Relaxed structures: P4/mmm TaRu(101) on Pnnm PtGe2(101)

6 cells of TaRu(101) on 2 of PtGe2(101), with [010] along [1-1-1]; the film is strained by +0.4% and −3.5% in the plane and +1.9% along its normal. The learned potential PET-MAD placed the film on the substrate, for up to three pairs of terminations. DFT then relaxed up to 6 Å on each side of the interface, with the rest of the substrate held and the rest of the film rigid, and the same atoms of each slab alone.

The interface (40 Ge, 20 Pt, 36 Ru and 36 Ta atoms), relaxed in r2SCAN+rVV10:
132
Lattice="6.2158 6.4652 0 -6.2158 6.4652 0 0 0 38.4" pbc="T T F"
Ge 0.83 1.388 6.856
Ge -3.915 4.624 6.853
Ge 2.301 4.624 6.853
Ge 0.83 7.853 6.856
Pt 0.062 5.572 7.21
Pt -3.15 8.805 7.21
Pt 3.066 8.805 7.21
Pt 0.062 12.037 7.21
Ge -0.839 3.249 7.323
Ge -2.249 6.482 7.326
Ge 3.967 6.482 7.326
Ge -0.839 9.714 7.323
Ge 2.303 3.182 9.384
Ge -5.408 6.415 9.39
Ge 0.808 6.415 9.39
Ge 2.303 9.648 9.384
Pt -0.013 4.026 9.726
Pt -3.092 7.262 9.726
Pt 3.123 7.262 9.726
Pt -0.013 10.492 9.726
Ge -0.811 1.696 10.119
Ge -2.295 4.928 10.118
Ge 3.921 4.928 10.118
Ge -0.811 8.161 10.119
Ge 0.789 5.048 11.91
Ge -3.897 8.28 11.91
Ge 2.319 8.28 11.91
Ge 0.789 11.513 11.91
Pt 0 2.671 12.347
Pt -3.108 5.904 12.347
Pt 3.108 5.904 12.347
Pt 0 9.136 12.347
Ge -2.319 3.527 12.784
Ge -0.789 6.76 12.784
Ge 5.427 6.76 12.784
Ge -2.319 9.993 12.784
Ge 0.794 3.671 14.545
Ge -3.894 6.907 14.523
Ge 2.306 6.901 14.52
Ge 0.798 10.179 14.497
Pt -0.006 7.767 14.921
Pt 0.033 1.292 15.024
Pt -3.107 4.518 14.987
Pt 3.089 4.549 14.979
Ge 3.919 8.606 15.322
Ge -0.816 11.847 15.343
Ge -0.788 5.393 15.425
Ge -2.322 8.634 15.364
Ge 0.843 8.709 17.015
Ge -3.996 5.516 17.169
Ge 0.796 2.279 17.274
Ge 2.228 5.556 17.353
Pt 3.048 9.631 17.584
Pt -3.068 9.735 17.571
Pt -0.062 12.78 17.601
Pt -0.045 6.471 17.65
Ge -0.867 4.078 17.933
Ge -2.473 7.345 17.926
Ge 3.907 7.356 17.87
Ge -0.706 10.4 18.023
Ta 0.833 8.742 19.708
Ta 3.888 5.483 19.769
Ta 1.792 3.356 19.893
Ta -0.185 1.232 19.952
Ta -3.295 4.439 19.977
Ta -1.165 6.525 20.084
Ru -1.782 9.253 20.128
Ru 0.357 11.449 20.134
Ru 1.368 6.035 20.178
Ru 3.415 8.273 20.178
Ru -3.798 7.125 20.255
Ru -0.711 3.888 20.395
Ru 2.916 4.456 22.148
Ru 4.965 6.621 22.141
Ru -0.202 7.75 22.185
Ru 1.852 9.873 22.16
Ru 0.842 2.297 22.271
Ru -2.272 5.548 22.31
Ta 2.379 7.107 22.311
Ta -0.729 10.345 22.277
Ta -4.885 6.018 22.404
Ta -2.801 8.189 22.371
Ta -1.778 2.756 22.468
Ta 0.361 4.949 22.457
Ta 4.351 5.277 24.496
Ta 1.246 8.518 24.499
Ta 0.186 0.973 24.567
Ta 2.269 3.136 24.559
Ta -2.929 4.22 24.58
Ta -0.84 6.389 24.567
Ru -0.316 3.603 24.789
Ru 1.777 5.752 24.778
Ru -3.431 6.854 24.784
Ru 3.83 7.894 24.787
Ru -1.349 9.012 24.775
Ru 0.715 11.143 24.777
Ru 1.289 1.977 26.935
Ta -1.301 2.516 26.935
Ru 3.361 4.132 26.935
Ta 0.771 4.671 26.935
Ru -1.819 5.21 26.935
Ta -4.409 5.749 26.935
Ru 5.433 6.287 26.935
Ta 2.843 6.826 26.935
Ru 0.253 7.365 26.935
Ta -2.337 7.904 26.935
Ru 2.325 9.52 26.935
Ta -0.265 10.059 26.935
Ta 0.315 0.847 29.238
Ta 2.387 3.002 29.238
Ta -2.793 4.08 29.238
Ta 4.459 5.157 29.238
Ta -0.721 6.235 29.238
Ta 1.351 8.39 29.238
Ru -0.201 3.527 29.252
Ru 1.871 5.682 29.252
Ru -3.309 6.76 29.252
Ru 3.943 7.837 29.252
Ru -1.237 8.915 29.252
Ru 0.835 11.07 29.252
Ru 1.355 1.915 31.311
Ru 3.427 4.07 31.311
Ru -1.753 5.147 31.311
Ru 5.499 6.225 31.311
Ru 0.319 7.302 31.311
Ru 2.391 9.457 31.311
Ta -1.235 2.464 31.56
Ta 0.837 4.619 31.56
Ta -4.343 5.696 31.56
Ta 2.909 6.774 31.56
Ta -2.271 7.851 31.56
Ta -0.199 10.007 31.56

The strained slab of P4/mmm TaRu(101) alone (36 Ru and 36 Ta atoms), relaxed in r2SCAN+rVV10:
72
Lattice="6.2158 6.4652 0 -6.2158 6.4652 0 0 0 25.6" pbc="T T F"
Ta -0.08 1.213 7.019
Ta 1.991 3.368 7.019
Ta -3.188 4.445 7.018
Ta 4.063 5.523 7.019
Ta -1.116 6.6 7.018
Ta 0.955 8.755 7.018
Ru -0.607 3.907 7.246
Ru 1.464 6.063 7.246
Ru -3.715 7.14 7.246
Ru 3.536 8.218 7.246
Ru -1.644 9.295 7.246
Ru 0.429 11.45 7.246
Ru 0.954 2.331 9.243
Ru 3.026 4.486 9.243
Ru -2.154 5.563 9.243
Ru 5.098 6.641 9.243
Ru -0.082 7.718 9.243
Ru 1.99 9.873 9.243
Ta -1.65 2.807 9.38
Ta 0.422 4.963 9.38
Ta -4.758 6.04 9.38
Ta 2.494 7.118 9.38
Ta -2.686 8.195 9.38
Ta -0.614 10.35 9.38
Ta 0.314 0.983 11.587
Ta 2.386 3.138 11.587
Ta -2.794 4.216 11.587
Ta 4.458 5.293 11.587
Ta -0.722 6.371 11.587
Ta 1.35 8.526 11.587
Ru -0.194 3.61 11.798
Ru 1.878 5.765 11.798
Ru -3.302 6.843 11.797
Ru 3.95 7.92 11.798
Ru -1.23 8.998 11.797
Ru 0.841 11.153 11.797
Ru 1.412 1.983 13.961
Ta -1.177 2.521 13.961
Ru 3.484 4.138 13.961
Ta 0.895 4.676 13.961
Ru -1.695 5.215 13.961
Ta -4.285 5.754 13.961
Ru 5.556 6.293 13.961
Ta 2.966 6.831 13.961
Ru 0.377 7.37 13.961
Ta -2.213 7.909 13.961
Ru 2.448 9.525 13.961
Ta -0.141 10.064 13.961
Ta 0.439 0.853 16.263
Ta 2.511 3.008 16.263
Ru -0.077 3.533 16.278
Ta -2.669 4.085 16.263
Ta 4.583 5.163 16.263
Ru 1.995 5.688 16.278
Ta -0.597 6.24 16.263
Ru -3.185 6.765 16.278
Ru 4.067 7.843 16.278
Ta 1.475 8.395 16.263
Ru -1.113 8.92 16.278
Ru 0.959 11.075 16.278
Ru 1.479 1.92 18.337
Ru 3.551 4.075 18.337
Ru -1.629 5.153 18.337
Ru 5.623 6.23 18.337
Ru 0.443 7.308 18.337
Ru 2.515 9.463 18.337
Ta -1.111 2.469 18.585
Ta 0.961 4.624 18.585
Ta -4.219 5.702 18.585
Ta 3.033 6.779 18.585
Ta -2.147 7.857 18.585
Ta -0.075 10.012 18.585
